Relaxed structures from a DFT study of Ta (Im-3m); under a constant hydrostatic pressure of 4 GPa, in shear on (112) along [-1-11]

They can include metastable forms, forms that only their symmetry keeps from distorting, and reference structures, such as a clean host or a free molecule. Many lattices were held, and may come from another functional.

The crystal (Ta), relaxed in r2SCAN with the lattice free, under a hydrostatic pressure of 4 GPa:
{"group": "Im-3m", "cell": {"a": 3.282}, "sites": [["Ta", "2a", 0, 0, 0]]}

The crystal (Ta), relaxed in r2SCAN with its shear strain held at 1.4% and its other strains free, under a hydrostatic pressure of 4 GPa:
{"group": "C2/m", "cell": {"a": 3.306, "b": 4.636, "c": 2.833, "beta": 125.5}, "sites": [["Ta", "2a", 0, 0, 0]]}

The crystal (Ta), relaxed in r2SCAN with its shear strain held at 3.5% and its other strains free, under a hydrostatic pressure of 4 GPa:
{"group": "C2/m", "cell": {"a": 3.343, "b": 4.63, "c": 2.819, "beta": 125.86}, "sites": [["Ta", "2a", 0, 0, 0]]}

The crystal (Ta), relaxed in r2SCAN with its shear strain held at 7% and its other strains free, under a hydrostatic pressure of 4 GPa:
{"group": "C2/m", "cell": {"a": 3.403, "b": 4.63, "c": 2.798, "beta": 126.59}, "sites": [["Ta", "2a", 0, 0, 0]]}

The crystal (Ta), relaxed in r2SCAN with its shear strain held at 10.5% and its other strains free, under a hydrostatic pressure of 4 GPa:
{"group": "C2/m", "cell": {"a": 3.465, "b": 4.633, "c": 2.781, "beta": 127.42}, "sites": [["Ta", "2a", 0, 0, 0]]}

The crystal (Ta), relaxed in r2SCAN with its shear strain held at 14% and its other strains free, under a hydrostatic pressure of 4 GPa:
{"group": "C2/m", "cell": {"a": 3.518, "b": 4.664, "c": 2.757, "beta": 128.23}, "sites": [["Ta", "2a", 0, 0, 0]]}

The crystal (Ta), relaxed in r2SCAN with its shear strain held at 17.5% and its other strains free, under a hydrostatic pressure of 4 GPa:
{"group": "C2/m", "cell": {"a": 3.579, "b": 4.682, "c": 2.744, "beta": 129.22}, "sites": [["Ta", "2a", 0, 0, 0]]}

The crystal (Ta), relaxed in r2SCAN with its shear strain held at 21% and its other strains free, under a hydrostatic pressure of 4 GPa:
{"group": "C2/m", "cell": {"a": 3.642, "b": 4.7, "c": 2.737, "beta": 130.33}, "sites": [["Ta", "2a", 0, 0, 0]]}

The crystal (Ta), relaxed in r2SCAN with its shear strain held at 24.5% and its other strains free, under a hydrostatic pressure of 4 GPa:
{"group": "C2/m", "cell": {"a": 3.708, "b": 4.714, "c": 2.736, "beta": 131.49}, "sites": [["Ta", "2a", 0, 0, 0]]}

The crystal (Ta), relaxed in r2SCAN with its shear strain held at 22.75% and its other strains free, under a hydrostatic pressure of 4 GPa:
{"group": "C2/m", "cell": {"a": 3.674, "b": 4.708, "c": 2.736, "beta": 130.9}, "sites": [["Ta", "2a", 0, 0, 0]]}

The crystal (Ta), relaxed in r2SCAN with its shear strain held at 19.28% and its other strains free, under a hydrostatic pressure of 4 GPa:
{"group": "C2/m", "cell": {"a": 3.61, "b": 4.692, "c": 2.74, "beta": 129.77}, "sites": [["Ta", "2a", 0, 0, 0]]}

The crystal (Ta), relaxed in PBEsol with the lattice free, under a hydrostatic pressure of 4 GPa:
{"group": "Im-3m", "cell": {"a": 3.26}, "sites": [["Ta", "2a", 0, 0, 0]]}

The crystal (Ta), relaxed in PBEsol with its shear strain held at 1.4% and its other strains free, under a hydrostatic pressure of 4 GPa:
{"group": "C2/m", "cell": {"a": 3.284, "b": 4.607, "c": 2.813, "beta": 125.5}, "sites": [["Ta", "2a", 0, 0, 0]]}

The crystal (Ta), relaxed in PBEsol with its shear strain held at 3.5% and its other strains free, under a hydrostatic pressure of 4 GPa:
{"group": "C2/m", "cell": {"a": 3.319, "b": 4.605, "c": 2.799, "beta": 125.87}, "sites": [["Ta", "2a", 0, 0, 0]]}

The crystal (Ta), relaxed in PBEsol with its shear strain held at 7% and its other strains free, under a hydrostatic pressure of 4 GPa:
{"group": "C2/m", "cell": {"a": 3.378, "b": 4.606, "c": 2.777, "beta": 126.56}, "sites": [["Ta", "2a", 0, 0, 0]]}

The crystal (Ta), relaxed in PBEsol with its shear strain held at 10.5% and its other strains free, under a hydrostatic pressure of 4 GPa:
{"group": "C2/m", "cell": {"a": 3.435, "b": 4.617, "c": 2.755, "beta": 127.31}, "sites": [["Ta", "2a", 0, 0, 0]]}

The crystal (Ta), relaxed in PBEsol with its shear strain held at 14% and its other strains free, under a hydrostatic pressure of 4 GPa:
{"group": "C2/m", "cell": {"a": 3.493, "b": 4.636, "c": 2.736, "beta": 128.2}, "sites": [["Ta", "2a", 0, 0, 0]]}

The crystal (Ta), relaxed in PBEsol with its shear strain held at 17.5% and its other strains free, under a hydrostatic pressure of 4 GPa:
{"group": "C2/m", "cell": {"a": 3.555, "b": 4.652, "c": 2.728, "beta": 129.32}, "sites": [["Ta", "2a", 0, 0, 0]]}

The crystal (Ta), relaxed in PBEsol with its shear strain held at 21% and its other strains free, under a hydrostatic pressure of 4 GPa:
{"group": "C2/m", "cell": {"a": 3.618, "b": 4.672, "c": 2.724, "beta": 130.52}, "sites": [["Ta", "2a", 0, 0, 0]]}

The crystal (Ta), relaxed in PBEsol with its shear strain held at 24.5% and its other strains free, under a hydrostatic pressure of 4 GPa:
{"group": "C2/m", "cell": {"a": 3.683, "b": 4.691, "c": 2.725, "beta": 131.8}, "sites": [["Ta", "2a", 0, 0, 0]]}

The crystal (Ta), relaxed in PBEsol with its shear strain held at 22.75% and its other strains free, under a hydrostatic pressure of 4 GPa:
{"group": "C2/m", "cell": {"a": 3.65, "b": 4.681, "c": 2.724, "beta": 131.15}, "sites": [["Ta", "2a", 0, 0, 0]]}

The crystal (Ta), relaxed in PBEsol with its shear strain held at 19.76% and its other strains free, under a hydrostatic pressure of 4 GPa:
{"group": "C2/m", "cell": {"a": 3.596, "b": 4.664, "c": 2.725, "beta": 130.1}, "sites": [["Ta", "2a", 0, 0, 0]]}

The crystal (Ta), relaxed in RPBE with the lattice free, under a hydrostatic pressure of 4 GPa:
{"group": "Im-3m", "cell": {"a": 3.315}, "sites": [["Ta", "2a", 0, 0, 0]]}

The crystal (Ta), relaxed in RPBE with its shear strain held at 1.4% and its other strains free, under a hydrostatic pressure of 4 GPa:
{"group": "C2/m", "cell": {"a": 3.34, "b": 4.681, "c": 2.862, "beta": 125.51}, "sites": [["Ta", "2a", 0, 0, 0]]}

The crystal (Ta), relaxed in RPBE with its shear strain held at 3.5% and its other strains free, under a hydrostatic pressure of 4 GPa:
{"group": "C2/m", "cell": {"a": 3.377, "b": 4.674, "c": 2.849, "beta": 125.89}, "sites": [["Ta", "2a", 0, 0, 0]]}

The crystal (Ta), relaxed in RPBE with its shear strain held at 7% and its other strains free, under a hydrostatic pressure of 4 GPa:
{"group": "C2/m", "cell": {"a": 3.44, "b": 4.669, "c": 2.829, "beta": 126.63}, "sites": [["Ta", "2a", 0, 0, 0]]}

The crystal (Ta), relaxed in RPBE with its shear strain held at 10.5% and its other strains free, under a hydrostatic pressure of 4 GPa:
{"group": "C2/m", "cell": {"a": 3.505, "b": 4.667, "c": 2.815, "beta": 127.48}, "sites": [["Ta", "2a", 0, 0, 0]]}

The crystal (Ta), relaxed in RPBE with its shear strain held at 14% and its other strains free, under a hydrostatic pressure of 4 GPa:
{"group": "C2/m", "cell": {"a": 3.565, "b": 4.682, "c": 2.798, "beta": 128.39}, "sites": [["Ta", "2a", 0, 0, 0]]}

The crystal (Ta), relaxed in RPBE with its shear strain held at 17.5% and its other strains free, under a hydrostatic pressure of 4 GPa:
{"group": "C2/m", "cell": {"a": 3.626, "b": 4.702, "c": 2.784, "beta": 129.36}, "sites": [["Ta", "2a", 0, 0, 0]]}

The crystal (Ta), relaxed in RPBE with its shear strain held at 21% and its other strains free, under a hydrostatic pressure of 4 GPa:
{"group": "C2/m", "cell": {"a": 3.689, "b": 4.72, "c": 2.778, "beta": 130.47}, "sites": [["Ta", "2a", 0, 0, 0]]}

The crystal (Ta), relaxed in RPBE with its shear strain held at 24.5% and its other strains free, under a hydrostatic pressure of 4 GPa:
{"group": "C2/m", "cell": {"a": 3.755, "b": 4.735, "c": 2.776, "beta": 131.63}, "sites": [["Ta", "2a", 0, 0, 0]]}

The crystal (Ta), relaxed in RPBE with its shear strain held at 22.75% and its other strains free, under a hydrostatic pressure of 4 GPa:
{"group": "C2/m", "cell": {"a": 3.721, "b": 4.73, "c": 2.776, "beta": 131.04}, "sites": [["Ta", "2a", 0, 0, 0]]}

The crystal (Ta), relaxed in RPBE with its shear strain held at 19.28% and its other strains free, under a hydrostatic pressure of 4 GPa:
{"group": "C2/m", "cell": {"a": 3.658, "b": 4.712, "c": 2.78, "beta": 129.92}, "sites": [["Ta", "2a", 0, 0, 0]]}
